Relaxed point defects in AgZn2AlO4 (I-42m)

Each is one defect in a periodic cell, named by the atoms that it adds and removes. Nearby atoms may have rearranged, and its site needn't be the most stable one. Unless it was free, the lattice is the bulk crystal's, which may come from another functional.

O in place of one Zn atom (Ag8Al8O33Zn15, charge -2), loosely relaxed in r2SCAN:
64
Lattice="-9.6329 0 0 0 -9.6329 0 -4.8165 -4.8165 8.3551" pbc="T T T"
Al -7.191 -7.169 0.03
Al -2.319 -7.21 0.002
Ag -4.777 -4.81 0.016
Ag -9.666 -5.023 0.301
O -1.824 -8.801 0.802
O -6.19 -8.221 1.056
O -0.877 -7.589 1.075
O -3.378 -6.286 1.096
O -7.969 -6.074 1.091
O -6.218 -3.383 1.101
O -1.432 -3.361 1.056
O -8.179 -1.497 1.124
O -3.44 -1.499 1.092
Zn -7.187 -9.652 2.059
Zn -4.814 -7.227 2.1
Zn -2.443 -4.787 2.064
Zn -9.632 -2.436 2.098
Zn -4.844 -2.423 2.112
Zn -7.178 -4.755 2.187
Zn -2.513 -9.843 2.282
O -5.757 -10.612 3.094
O -8.511 -8.863 3.15
O -3.849 -8.667 3.131
O -3.868 -3.82 3.102
O -10.627 -10.699 3.155
O -5.741 -5.801 3.154
O -8.621 -3.77 3.171
O -10.792 -5.508 3.254
Ag -2.255 -7.254 3.814
Ag -7.424 -7.16 3.877
Al -9.622 -9.655 4.178
Al -4.852 -9.609 4.223
Al -4.766 -4.824 4.241
Al -9.64 -4.737 4.248
Ag -7.171 -11.991 4.288
Ag -12.081 -2.49 4.309
O -5.821 -8.581 5.249
O -8.672 -10.598 5.324
O -3.847 -10.579 5.295
O -10.628 -8.666 5.253
O -8.652 -5.753 5.307
O -3.779 -5.814 5.303
O -5.737 -3.837 5.336
O -10.566 -3.783 5.415
Zn -7.243 -9.554 6.205
Zn -9.658 -7.218 6.197
Zn -9.61 -11.975 6.328
Zn -4.817 -11.984 6.347
Zn -12.046 -9.603 6.297
Zn -4.793 -7.23 6.266
Zn -12.019 -4.821 6.282
Zn -7.213 -4.796 6.302
O -8.16 -12.933 7.188
O -11.044 -11.021 7.248
O -6.292 -10.973 7.181
O -8.233 -8.166 7.231
O -6.241 -6.247 7.24
O -12.971 -12.953 7.252
O -13.046 -8.225 7.286
O -11.052 -6.264 7.28
Al -7.235 -7.21 8.322
Ag -14.269 -4.864 8.284
Ag -9.535 -4.788 8.256
Al -12.038 -7.263 8.352

O in place of one Zn atom (Ag8Al8O33Zn15, charge -4), loosely relaxed in r2SCAN:
64
Lattice="-9.6329 0 0 0 -9.6329 0 -4.8165 -4.8165 8.3551" pbc="T T T"
Al -7.194 -7.187 0.013
O -1.785 -8.663 0.132
Ag -9.655 -5.199 0.285
Ag -9.498 -9.439 0.67
O -6.124 -8.217 0.966
O -1.351 -3.441 1.028
O -3.335 -6.278 1.06
O -6.161 -3.392 1.051
O -8.107 -1.48 1.091
O -3.3 -1.456 1.082
O -7.947 -6.141 1.152
Zn -6.959 -9.711 1.997
Zn -2.359 -9.526 1.981
Zn -4.71 -2.452 2.031
Zn -4.809 -7.188 2.097
Zn -2.352 -4.86 2.087
Zn -9.533 -2.522 2.081
Zn -7.117 -4.763 2.169
O -3.976 -8.706 2.938
O -10.783 -8.401 2.877
O -5.685 -10.769 3.091
O -3.848 -3.902 3.054
O -10.464 -10.929 3.191
O -8.209 -8.957 3.156
O -5.764 -5.831 3.173
O -10.637 -5.519 3.195
O -8.501 -3.802 3.192
Al -9.745 -9.431 3.929
Ag -7.746 -7.071 3.964
Ag -2.519 -11.985 4.112
Al -4.829 -9.627 4.135
Ag -12.033 -7.151 4.168
Al -4.791 -4.824 4.228
Al -9.607 -4.69 4.267
Ag -7.246 -11.888 4.377
O -8.737 -10.434 5.21
O -5.792 -8.584 5.166
O -3.87 -10.557 5.296
O -3.782 -5.793 5.301
O -10.692 -3.768 5.321
O -5.73 -3.809 5.316
O -8.599 -5.617 5.418
O -10.528 -8.653 5.452
Zn -9.829 -11.785 6.016
Zn -7.291 -9.474 6.058
Zn -12.069 -9.527 6.226
Zn -4.796 -7.268 6.243
Zn -9.587 -7.161 6.225
Zn -4.817 -11.988 6.34
Zn -12.049 -4.765 6.327
Zn -7.091 -4.678 6.566
O -8.465 -12.746 6.976
O -6.323 -10.92 7.146
O -11.157 -10.986 7.215
O -6.137 -6.293 7.239
O -13.043 -12.986 7.319
O -13.063 -8.219 7.316
O -8.179 -8.148 7.276
O -11.048 -6.214 7.281
Al -7.367 -11.977 8.105
Ag -9.586 -9.678 8.229
Ag -9.425 -4.785 8.215
Al -12.003 -7.261 8.323
Al -7.117 -7.226 8.331

O in place of one Zn atom (Ag8Al8O33Zn15, charge -1, atomic moments summing to 0.9 μB), loosely relaxed in r2SCAN:
64
Lattice="-9.6329 0 0 0 -9.6329 0 -4.8165 -4.8165 8.3551" pbc="T T T"
Al -7.19 -7.196 0.013
Ag -9.499 -0.029 0.006
Al -2.378 -7.181 0.079
Ag -9.59 -4.941 0.34
O -1.682 -8.651 0.934
O -6.18 -8.236 1.042
O -1.423 -3.361 1.026
O -3.429 -1.512 1.048
O -3.476 -6.217 1.079
O -7.991 -6.14 1.099
O -6.236 -3.396 1.092
O -8.167 -1.495 1.089
O -1.2 -7.441 1.674
Zn -7.167 -9.674 2.048
Zn -2.489 -4.718 2.021
Zn -4.866 -7.218 2.092
Zn -9.606 -2.439 2.082
Zn -4.854 -2.429 2.078
Zn -7.201 -4.775 2.159
Zn -2.522 -9.921 2.255
O -10.619 -10.716 3.135
O -5.721 -10.605 3.074
O -8.508 -8.895 3.122
O -3.779 -8.653 3.132
O -3.88 -3.795 3.098
O -5.763 -5.797 3.154
O -8.617 -3.77 3.175
O -10.851 -5.426 3.283
Ag -2.296 -7.139 3.688
Ag -7.42 -7.197 3.831
Al -9.613 -9.674 4.168
Al -4.819 -9.614 4.211
Al -4.766 -4.826 4.217
Ag -7.144 -11.983 4.296
Al -9.628 -4.718 4.269
Ag -12.051 -2.509 4.323
O -10.654 -8.64 5.17
O -5.803 -8.612 5.247
O -3.727 -5.871 5.205
O -8.663 -10.608 5.342
O -3.838 -10.601 5.288
O -8.637 -5.763 5.287
O -5.716 -3.853 5.339
O -10.543 -3.783 5.453
Zn -7.182 -9.625 6.228
Zn -9.636 -7.247 6.156
Zn -4.794 -7.235 6.238
Zn -4.801 -11.999 6.334
Zn -12.031 -9.598 6.261
Zn -12.017 -4.836 6.27
Zn -7.214 -4.79 6.278
Zn -9.581 -11.987 6.374
O -11.067 -11.038 7.226
O -8.186 -8.181 7.178
O -11.052 -6.303 7.227
O -6.209 -6.217 7.237
O -12.988 -13.007 7.27
O -8.141 -12.968 7.271
O -6.23 -11.032 7.306
O -13.051 -8.232 7.254
Ag -9.588 -4.837 8.238
Ag -9.64 -9.565 8.251
Al -12.037 -7.277 8.322
Al -7.216 -7.216 8.277

O in place of one Zn atom (Ag8Al8O33Zn15, charge -3, atomic moments summing to 0.9 μB), relaxed in r2SCAN:
64
Lattice="-9.6329 0 0 0 -9.6329 0 -4.8165 -4.8165 8.3551" pbc="T T T"
O -1.568 -8.65 0.278
O -7.965 -6.064 0.926
O -6.179 -8.233 0.995
O -6.178 -3.419 1.01
O -8.18 -1.496 1.003
O -3.276 -6.344 1.107
O -1.396 -3.457 1.064
O -3.342 -1.495 1.055
Ag -9.551 -7.255 1.783
Zn -7.149 -9.755 1.922
Zn -2.235 -9.606 1.89
Zn -9.536 -2.464 2.017
Zn -4.763 -2.45 2.027
Zn -4.801 -7.267 2.065
Zn -7.133 -4.784 2.117
Zn -2.375 -4.841 2.101
O -10.536 -10.824 3.042
O -5.748 -10.717 3.026
O -3.884 -8.719 2.989
O -10.839 -8.329 3.001
O -8.308 -8.863 3.118
O -5.764 -5.852 3.099
O -8.588 -3.881 3.102
O -3.868 -3.891 3.057
O -10.717 -5.636 3.255
Al -9.742 -9.489 3.969
Al -4.831 -9.67 4.108
Ag -2.453 -2.379 4.105
Ag -2.487 -7.212 4.206
Ag -7.479 -7.138 4.156
Al -4.815 -4.85 4.193
Ag -7.222 -12.013 4.263
Al -9.609 -4.763 4.26
O -8.713 -10.533 5.118
O -5.797 -8.639 5.163
O -3.88 -10.617 5.267
O -3.808 -5.832 5.265
O -5.764 -3.864 5.292
O -10.664 -3.799 5.296
O -10.538 -8.708 5.438
O -8.612 -5.678 5.413
Zn -9.71 -11.895 6.046
Zn -7.295 -9.578 6.062
Zn -12.053 -9.643 6.215
Zn -9.585 -7.211 6.245
Zn -4.811 -12.078 6.332
Zn -4.824 -7.281 6.252
Zn -12.057 -4.796 6.315
Zn -7.035 -4.717 6.627
O -8.384 -12.862 7.061
O -6.329 -11.01 7.106
O -11.046 -11.037 7.183
O -13.027 -8.246 7.227
O -6.187 -6.358 7.229
O -11.053 -6.25 7.232
O -13.011 -13.016 7.26
O -8.19 -8.243 7.258
Al -7.28 -12.062 8.172
Al -11.968 -12.05 8.274
Ag -4.862 -9.756 8.316
Ag -9.549 -9.749 8.337
Al -12.023 -7.269 8.292
Al -7.165 -7.281 8.322
Ag -9.482 -4.833 8.257

O in place of one Zn atom (Ag8Al8O33Zn15, charge +1, atomic moments summing to 1 μB), loosely relaxed in r2SCAN:
64
Lattice="-9.6329 0 0 0 -9.6329 0 -4.8165 -4.8165 8.3551" pbc="T T T"
Al -7.204 -7.231 0.044
Ag -9.666 -9.574 0.184
Ag -9.516 -4.941 0.357
O -6.236 -3.369 1.048
O -1.364 -3.36 0.982
O -3.393 -1.485 1.031
O -8.189 -1.437 1.039
O -1.702 -8.373 1.121
O -6.157 -8.249 1.058
O -3.375 -6.199 1.11
O -8.023 -6.219 1.213
Zn -7.137 -9.72 2.037
Zn -4.817 -7.209 2.026
Zn -2.461 -4.63 1.997
Zn -4.841 -2.409 2.039
Zn -7.195 -4.707 2.109
Zn -9.594 -2.406 2.079
Zn -2.528 -9.919 2.26
O -10.733 -7.803 2.308
O -10.595 -10.683 3.114
O -5.697 -10.604 3.071
O -5.773 -5.787 3.109
O -8.643 -3.783 3.14
O -3.871 -3.768 3.071
O -8.414 -8.882 3.202
O -3.748 -8.602 3.168
O -10.925 -5.41 3.342
Ag -7.336 -7.193 3.591
Ag -2.395 -7.038 3.716
Al -9.625 -9.644 4.183
Al -4.819 -9.596 4.211
Al -4.756 -4.812 4.169
Ag -12.034 -12.125 4.346
Ag -7.15 -11.997 4.312
Al -9.621 -4.724 4.273
O -3.686 -5.913 5.107
O -10.653 -8.627 5.2
O -5.852 -8.542 5.163
O -8.587 -5.825 5.19
O -8.659 -10.613 5.338
O -3.847 -10.58 5.298
O -5.696 -3.869 5.316
O -10.515 -3.783 5.471
Zn -7.179 -9.591 6.195
Zn -9.622 -7.236 6.157
Zn -4.804 -7.238 6.226
Zn -7.202 -4.833 6.215
Zn -4.779 -12.019 6.311
Zn -12.026 -9.589 6.26
Zn -12.026 -4.8 6.277
Zn -9.6 -11.965 6.381
O -8.16 -8.161 7.174
O -11.08 -6.293 7.178
O -6.154 -6.181 7.24
O -13.03 -13.051 7.327
O -8.111 -13.007 7.254
O -11.098 -11.035 7.28
O -6.176 -10.987 7.312
O -13.096 -8.247 7.274
Ag -9.605 -9.572 8.21
Ag -9.6 -4.87 8.187
Al -7.24 -11.94 8.323
Al -12.055 -7.248 8.291
Al -7.179 -7.194 8.262

O in place of one Al atom (Ag8Al7O33Zn16, charge +1, atomic moments summing to 1.9 μB), loosely relaxed in r2SCAN:
64
Lattice="-9.6329 0 0 0 -9.6329 0 -4.8165 -4.8165 8.3551" pbc="T T T"
Al -2.375 -2.37 0.038
Al -7.309 -7.302 0.078
Ag -9.62 -9.618 0.483
O -1.457 -8.123 0.986
O -8.127 -1.454 0.99
O -6.231 -8.231 1.121
O -8.234 -6.223 1.118
O -3.404 -6.241 1.064
O -1.442 -3.465 1.064
O -6.242 -3.401 1.062
O -3.468 -1.439 1.064
Zn -2.525 -9.559 2.002
Zn -9.564 -2.521 2.005
Zn -7.168 -9.709 2.108
Zn -9.715 -7.156 2.1
Zn -4.817 -7.202 2.091
Zn -7.206 -4.81 2.091
Zn -2.449 -4.824 2.102
Zn -4.83 -2.443 2.102
O -10.532 -10.528 2.385
O -8.546 -8.535 2.833
O -5.81 -10.664 3.134
O -3.838 -8.631 3.098
O -10.669 -5.803 3.132
O -5.798 -5.793 3.09
O -8.633 -3.833 3.101
O -3.807 -3.801 3.115
Ag -11.79 -11.789 3.846
Ag -7.284 -7.284 4.064
Al -4.799 -9.656 4.177
Al -9.66 -4.795 4.177
Al -4.807 -4.8 4.17
Ag -7.382 -11.918 4.309
Ag -11.923 -7.377 4.3
O -9.716 -9.709 4.78
O -3.802 -10.711 5.196
O -5.744 -8.616 5.247
O -3.821 -5.811 5.229
O -8.621 -5.745 5.245
O -10.715 -3.8 5.196
O -5.816 -3.818 5.233
O -8.818 -10.489 5.611
O -10.497 -8.812 5.606
Zn -4.805 -12.092 6.244
Zn -12.097 -4.8 6.243
Zn -9.781 -12.155 6.345
Zn -12.158 -9.777 6.348
Zn -7.139 -9.494 6.295
Zn -4.827 -7.164 6.262
Zn -9.501 -7.135 6.3
Zn -7.174 -4.824 6.262
O -6.265 -11.04 7.148
O -8.224 -13.005 7.187
O -13.007 -8.216 7.186
O -11.043 -6.257 7.151
O -11.177 -11.174 7.296
O -8.15 -8.145 7.267
O -6.187 -6.183 7.327
O -13.153 -13.15 7.395
Ag -9.658 -14.433 8.329
Al -7.267 -11.977 8.252
Ag -4.806 -9.652 8.32
Ag -9.649 -9.648 8.305
Al -11.981 -7.261 8.254

O in place of one Al atom (Ag8Al7O33Zn16, charge -1), loosely relaxed in r2SCAN:
64
Lattice="-9.6329 0 0 0 -9.6329 0 -4.8165 -4.8165 8.3551" pbc="T T T"
Ag -9.615 -9.649 0.036
Ag -4.83 -9.603 0.019
Ag -0.038 -4.798 0.023
Al -7.276 -7.278 0.05
Al -2.352 -2.358 0.06
O -1.48 -8.16 1.048
O -8.219 -6.258 1.138
O -3.407 -6.225 1.083
O -6.22 -3.413 1.093
O -8.153 -1.482 1.096
O -3.375 -1.416 1.147
O -6.298 -8.221 1.185
O -1.409 -3.332 1.197
Zn -2.519 -9.499 2.011
Zn -9.769 -7.118 2.001
Zn -7.145 -9.771 2.091
Zn -4.83 -7.191 2.088
Zn -7.186 -4.835 2.086
Zn -2.438 -4.805 2.092
Zn -9.494 -2.48 2.104
Zn -4.8 -2.447 2.091
O -10.522 -10.478 2.728
O -8.785 -8.748 2.702
O -5.738 -10.66 3.109
O -3.868 -8.603 3.101
O -10.66 -5.773 3.1
O -5.817 -5.824 3.123
O -8.605 -3.899 3.107
O -3.814 -3.822 3.122
O -9.786 -9.479 3.533
Ag -11.893 -11.901 4.111
Ag -7.382 -7.389 4.083
Al -4.803 -9.629 4.193
Al -9.633 -4.839 4.192
Al -4.819 -4.819 4.178
Ag -7.377 -11.892 4.316
Ag -11.905 -7.365 4.353
O -5.812 -3.827 5.235
O -3.821 -10.633 5.262
O -5.8 -8.628 5.25
O -8.631 -5.824 5.262
O -3.837 -5.801 5.256
O -10.633 -3.843 5.251
O -8.589 -10.676 5.597
O -10.678 -8.592 5.643
Zn -4.824 -12.063 6.244
Zn -7.207 -4.819 6.246
Zn -9.671 -12.042 6.28
Zn -12.042 -9.679 6.315
Zn -7.224 -9.594 6.283
Zn -9.586 -7.232 6.319
Zn -4.811 -7.212 6.258
Zn -12.055 -4.831 6.255
O -8.198 -13.088 7.283
O -13.047 -13.047 7.268
O -11.122 -11.146 7.318
O -6.18 -11.069 7.286
O -13.089 -8.2 7.312
O -8.119 -8.147 7.33
O -11.068 -6.181 7.313
O -6.22 -6.219 7.276
Ag -9.632 -9.638 8.187
Al -7.264 -12.005 8.302
Al -12.01 -7.26 8.33

O in place of one Al atom (Ag8Al7O33Zn16, charge -3), loosely relaxed in r2SCAN:
64
Lattice="-9.6329 0 0 0 -9.6329 0 -4.8165 -4.8165 8.3551" pbc="T T T"
Al -7.251 -7.209 0.039
Al -2.407 -7.204 0.079
Ag -9.646 -9.465 0.174
Ag -4.812 -9.616 0.253
Al -2.275 -2.279 0.281
O -3.791 -1.732 0.925
O -8.128 -1.573 0.912
O -1.404 -3.684 0.976
O -6.27 -3.562 1.042
O -6.214 -8.148 1.09
O -8.21 -6.224 1.124
O -3.493 -6.204 1.061
O -1.464 -8.019 1.3
Zn -9.524 -2.554 1.924
O -1.395 -1.348 1.866
Zn -7.21 -9.765 1.981
Zn -4.823 -7.209 2.135
Zn -2.453 -4.864 2.095
Zn -7.2 -4.892 2.152
Zn -4.929 -2.571 2.162
Zn -9.574 -7.206 2.301
Zn -2.002 -9.346 2.64
O -8.628 -8.8 2.721
O -5.845 -10.696 3.093
O -3.86 -8.666 3.101
O -10.566 -5.679 3.104
O -8.567 -3.801 3.109
O -5.839 -5.875 3.22
O -3.848 -3.904 3.171
Ag -11.736 -2.327 3.837
Al -4.822 -9.711 4.141
Ag -7.461 -7.558 4.12
Ag -2.638 -6.93 4.117
Al -9.574 -4.754 4.215
Ag -7.555 -11.735 4.339
Al -4.881 -4.82 4.259
O -10.964 -9.347 4.557
O -10.388 -7.97 4.772
O -3.851 -10.808 5.133
O -5.902 -3.779 5.23
O -5.698 -8.686 5.286
O -8.547 -5.72 5.265
O -10.605 -3.781 5.285
O -3.926 -5.708 5.446
O -8.633 -10.539 5.781
Zn -12.046 -9.818 6.108
Zn -4.833 -12.115 6.257
Zn -9.404 -7.228 6.318
Zn -4.854 -7.244 6.349
Zn -11.973 -4.826 6.332
Zn -9.601 -12.052 6.374
Zn -7.087 -9.614 6.389
Zn -7.173 -4.823 6.359
O -12.868 -8.26 7.04
O -10.962 -6.28 7.193
O -12.987 -13.028 7.269
O -11.105 -11.053 7.298
O -7.938 -8.076 7.255
O -8.156 -13.079 7.379
O -6.133 -11.131 7.363
O -6.151 -6.184 7.381
Ag -9.539 -9.479 8.026
Ag -14.263 -9.592 8.219
Al -11.917 -7.342 8.223

O in place of one Al atom (Ag8Al7O33Zn16, charge -5), loosely relaxed in r2SCAN:
64
Lattice="-9.6329 0 0 0 -9.6329 0 -4.8165 -4.8165 8.3551" pbc="T T T"
Ag -9.55 -9.472 0.095
Ag -0.086 -4.677 0.117
Al -7.19 -2.447 0.055
Al -2.204 -2.12 0.349
O -1.656 -7.923 0.868
O -8.219 -6.221 0.955
O -6.281 -8.206 1.051
O -3.498 -6.189 1.124
O -3.673 -1.387 1.137
O -6.249 -3.464 1.159
O -8.098 -1.526 1.195
O -1.478 -3.474 1.295
O -1.224 -1.009 1.536
Zn -2.58 -9.346 1.856
Zn -9.789 -7.209 1.893
Zn -4.914 -7.158 2.014
Zn -7.349 -9.621 2.134
Zn -7.247 -4.942 2.104
Zn -2.487 -4.873 2.162
Zn -4.889 -2.423 2.197
Zn -9.546 -2.321 2.338
O -8.745 -8.52 2.771
O -3.953 -8.566 3.049
O -10.677 -5.872 3.112
O -8.597 -4.021 3.089
O -5.874 -10.596 3.175
O -5.841 -5.844 3.158
O -3.839 -3.786 3.178
Ag -11.763 -11.487 3.88
O -9.543 -11.244 4.157
Al -4.836 -9.596 4.173
Ag -11.815 -7.644 4.155
Ag -7.454 -7.571 4.183
Al -9.642 -4.909 4.177
Al -4.816 -4.84 4.175
Ag -7.41 -11.842 4.469
O -3.787 -10.603 5.165
O -3.804 -5.857 5.191
O -10.681 -3.964 5.222
O -5.798 -3.813 5.202
O -5.717 -8.579 5.307
O -8.617 -5.853 5.271
O -10.517 -8.546 5.583
Zn -9.706 -11.913 5.987
Zn -4.734 -12.065 6.173
Zn -12.014 -4.928 6.198
Zn -7.162 -4.894 6.24
Zn -11.936 -9.605 6.254
Zn -4.739 -7.17 6.328
Zn -7.096 -9.364 6.472
Zn -9.485 -7.224 6.468
O -8.445 -10.633 6.87
O -8.156 -13.108 7.082
O -11.188 -11.166 7.136
O -13.021 -13.119 7.186
O -5.978 -11.034 7.2
O -13.003 -8.209 7.305
O -6.123 -6.19 7.261
O -11.066 -6.221 7.363
O -7.977 -7.923 7.489
Al -7.441 -11.745 8.021
Ag -9.59 -14.302 8.222
Al -12.087 -12.092 8.283
Ag -9.731 -9.473 8.29

O in place of one Al atom (Ag8Al7O33Zn16, charge -2, atomic moments summing to 0.9 μB), loosely relaxed in r2SCAN:
64
Lattice="-9.6329 0 0 0 -9.6329 0 -4.8165 -4.8165 8.3551" pbc="T T T"
Al -7.245 -7.219 0.034
Al -2.44 -7.191 0.043
Ag -4.781 -9.599 0.257
Ag -9.601 -9.525 0.299
Al -2.249 -2.268 0.312
O -1.383 -3.672 1.013
O -6.251 -3.568 1.03
O -3.759 -1.696 0.958
O -8.116 -1.595 0.959
O -6.221 -8.16 1.098
O -8.198 -6.198 1.095
O -3.501 -6.202 1.062
O -1.484 -8.028 1.24
O -1.363 -1.331 1.896
Zn -7.17 -9.778 1.991
Zn -9.515 -2.579 1.973
Zn -4.833 -7.201 2.138
Zn -2.462 -4.862 2.092
Zn -9.603 -7.148 2.168
Zn -7.183 -4.89 2.158
Zn -4.92 -2.576 2.154
Zn -2.101 -9.345 2.559
O -8.674 -8.786 2.581
O -5.827 -10.689 3.1
O -3.852 -8.628 3.132
O -10.573 -5.704 3.107
O -8.556 -3.826 3.134
O -5.862 -5.903 3.235
O -3.852 -3.914 3.172
Ag -11.754 -2.313 3.846
Ag -7.625 -7.637 4.133
Al -4.825 -9.687 4.152
Ag -2.512 -6.959 4.21
Al -9.575 -4.777 4.223
Al -4.883 -4.843 4.253
Ag -7.474 -11.791 4.394
O -10.982 -9.245 4.568
O -10.179 -8.044 4.744
O -3.836 -10.767 5.149
O -5.879 -3.794 5.244
O -5.756 -8.659 5.252
O -8.546 -5.751 5.274
O -10.618 -3.8 5.275
O -3.914 -5.743 5.423
O -8.676 -10.512 5.684
Zn -12.045 -9.815 6.155
Zn -4.825 -12.1 6.256
Zn -9.607 -12.044 6.315
Zn -4.881 -7.244 6.331
Zn -12.001 -4.81 6.328
Zn -7.129 -9.615 6.354
Zn -9.39 -7.148 6.446
Zn -7.168 -4.824 6.361
O -12.879 -8.246 7.038
O -10.985 -6.275 7.201
O -8.18 -13.064 7.334
O -13.019 -13.037 7.291
O -11.093 -11.072 7.287
O -6.168 -11.119 7.326
O -7.922 -8.074 7.288
O -6.132 -6.157 7.41
Ag -9.534 -9.498 8.003
Ag -14.3 -9.595 8.176
Al -11.93 -7.349 8.236

O in place of one Al atom (Ag8Al7O33Zn16, charge -4, atomic moments summing to 1 μB), loosely relaxed in r2SCAN:
64
Lattice="-9.6329 0 0 0 -9.6329 0 -4.8165 -4.8165 8.3551" pbc="T T T"
Al -7.189 -2.443 0.017
Ag -0.085 -4.671 0.133
Ag -9.586 -9.478 0.206
Al -2.209 -2.118 0.32
O -1.633 -7.931 0.871
O -8.218 -6.216 0.967
O -6.262 -8.209 1.069
O -3.483 -6.202 1.128
O -6.226 -3.467 1.107
O -8.102 -1.499 1.148
O -3.641 -1.368 1.154
O -1.485 -3.446 1.296
O -1.197 -0.983 1.494
Zn -2.596 -9.348 1.877
Zn -9.782 -7.155 1.927
Zn -4.901 -7.167 2.046
Zn -7.236 -4.927 2.097
Zn -7.313 -9.625 2.153
Zn -2.488 -4.859 2.158
Zn -4.891 -2.415 2.178
Zn -9.536 -2.32 2.332
O -8.769 -8.551 2.718
O -3.924 -8.562 3.083
O -10.7 -5.862 3.127
O -8.614 -4.016 3.058
O -5.867 -10.604 3.17
O -5.837 -5.828 3.151
O -3.84 -3.773 3.165
Ag -11.765 -11.626 3.901
O -9.538 -11.233 4.148
Ag -7.476 -7.577 4.135
Al -4.833 -9.606 4.179
Ag -11.775 -7.641 4.223
Al -9.649 -4.89 4.171
Al -4.814 -4.826 4.172
Ag -7.417 -11.892 4.452
O -3.786 -10.623 5.165
O -8.61 -5.842 5.245
O -3.802 -5.842 5.189
O -10.689 -3.948 5.225
O -5.791 -3.797 5.206
O -5.733 -8.577 5.29
O -10.504 -8.598 5.656
Zn -9.706 -11.903 5.984
Zn -4.733 -12.06 6.194
Zn -12.03 -4.904 6.204
Zn -7.162 -4.887 6.221
Zn -11.979 -9.638 6.251
Zn -4.743 -7.169 6.3
Zn -9.489 -7.192 6.429
Zn -7.085 -9.362 6.474
O -8.455 -10.624 6.898
O -8.151 -13.102 7.077
O -11.2 -11.19 7.146
O -5.991 -11.019 7.2
O -13.078 -13.157 7.269
O -13.018 -8.209 7.289
O -11.063 -6.209 7.338
O -6.117 -6.178 7.253
O -7.994 -7.916 7.478
Al -7.435 -11.753 8.023
Ag -9.588 -14.31 8.211
Ag -9.713 -9.49 8.245
Al -12.088 -12.105 8.312

Ag in place of one O atom (Ag9Al8O31Zn16, charge +1), loosely relaxed in r2SCAN:
64
Lattice="-9.6329 0 0 0 -9.6329 0 -4.8165 -4.8165 8.3551" pbc="T T T"
Al -2.563 -7.331 0.052
Al -2.433 -2.336 0.053
Ag -4.827 -9.58 0.185
O -8.164 -6.049 0.851
O -1.526 -8.268 1.125
O -6.201 -3.366 1.102
O -8.131 -1.424 1.133
O -6.278 -8.172 1.177
Zn -10.036 -6.257 1.162
O -3.493 -6.317 1.155
O -1.51 -3.342 1.196
O -3.368 -1.374 1.191
Zn -7.149 -4.838 2.084
Zn -2.63 -4.76 2.094
Zn -4.825 -2.371 2.125
Zn -7.163 -9.654 2.227
Zn -9.577 -2.377 2.157
Zn -2.434 -9.65 2.282
Zn -4.871 -7.251 2.261
Ag -9.33 -8.338 2.394
O -10.688 -5.682 2.893
O -8.62 -3.87 3.026
O -3.94 -3.811 3.139
O -10.49 -10.603 3.227
O -5.741 -10.62 3.186
O -5.908 -5.864 3.234
O -3.822 -8.633 3.265
Ag -7.492 -7.701 4.067
Ag -11.774 -7.242 4.143
Al -9.625 -4.872 4.072
Ag -2.457 -12.003 4.229
Al -4.874 -4.828 4.232
Ag -7.237 -2.442 4.156
Al -4.816 -9.639 4.321
Al -9.529 -9.732 4.453
O -8.627 -5.889 5.133
O -3.782 -5.81 5.211
O -10.606 -3.907 5.177
O -3.883 -10.631 5.439
O -10.558 -8.712 5.423
O -5.82 -8.647 5.39
O -5.801 -3.839 5.361
O -8.528 -10.694 5.499
Zn -9.638 -12.197 6.241
Zn -4.807 -7.144 6.187
Zn -7.274 -4.886 6.184
Zn -12.015 -4.835 6.231
Zn -12.003 -9.707 6.343
Zn -9.592 -7.193 6.292
Zn -4.841 -12.086 6.378
Zn -7.162 -9.636 6.487
O -12.85 -8.096 7.139
O -8.206 -13.112 7.223
O -10.996 -11.173 7.215
O -13 -13.077 7.286
O -8.209 -8.177 7.35
O -10.965 -6.166 7.28
O -6.269 -6.242 7.253
O -6.162 -11.072 7.624
Al -12.013 -12.064 8.339
Ag -9.676 -9.667 8.345
Ag -4.802 -8.933 8.269
Ag -4.802 -4.905 8.323
Al -11.941 -7.165 8.351

Ag in place of one O atom (Ag9Al8O31Zn16, charge +3), loosely relaxed in r2SCAN:
64
Lattice="-9.6329 0 0 0 -9.6329 0 -4.8165 -4.8165 8.3551" pbc="T T T"
Al -7.277 -2.338 0.006
Al -2.319 -2.277 0.085
Ag -9.558 -9.526 0.439
O -8.095 -6.09 0.814
O -6.142 -8.082 0.876
O -3.376 -6.21 1.004
O -6.226 -3.326 1.012
O -1.396 -8.118 1.19
O -1.368 -3.236 1.236
O -8.15 -1.356 1.208
O -3.276 -1.326 1.235
Zn -9.683 -6.747 1.644
Zn -6.823 -9.645 1.742
Zn -4.77 -7.171 2.048
Zn -7.174 -4.754 2.017
Zn -2.446 -4.745 2.002
Zn -4.789 -2.383 2.034
Zn -2.369 -9.572 2.295
Zn -9.594 -2.336 2.289
O -5.763 -10.579 3.039
O -5.854 -5.83 3.008
O -10.621 -5.717 2.974
O -3.885 -3.846 2.983
O -3.843 -8.553 3.121
O -8.583 -3.846 3.075
Ag -9 -8.828 3.201
O -10.548 -10.521 3.461
Ag -11.726 -7.288 4.122
Al -9.603 -4.833 4.113
Al -4.847 -4.841 4.072
Ag -7.291 -11.866 4.174
Al -4.843 -9.571 4.154
Ag -2.562 -2.53 4.244
Ag -7.205 -7.196 4.286
O -3.828 -5.851 5.102
O -5.838 -3.85 5.145
O -5.871 -8.62 5.245
O -8.657 -5.864 5.214
O -10.598 -3.884 5.219
O -3.897 -10.578 5.257
Al -10.307 -10.277 5.252
O -8.669 -10.728 5.606
O -10.789 -8.657 5.646
Zn -4.859 -12.118 6.175
Zn -4.869 -7.085 6.211
Zn -7.125 -4.873 6.214
Zn -12.139 -4.841 6.152
Zn -9.467 -12.456 6.367
Zn -7.235 -9.588 6.381
Zn -12.484 -9.47 6.448
Zn -9.631 -7.199 6.397
O -11.082 -11.084 6.807
O -13.064 -13.057 7.194
O -6.221 -11.131 7.23
O -11.156 -6.178 7.233
O -8.088 -13.231 7.378
O -8.134 -8.095 7.355
O -13.25 -8.044 7.4
O -6.13 -6.112 7.363
Al -11.994 -11.994 8.099
Al -7.207 -12.071 8.346
Ag -5.11 -9.529 8.303
Ag -9.588 -5.047 8.333
Ag -9.692 -9.658 8.352
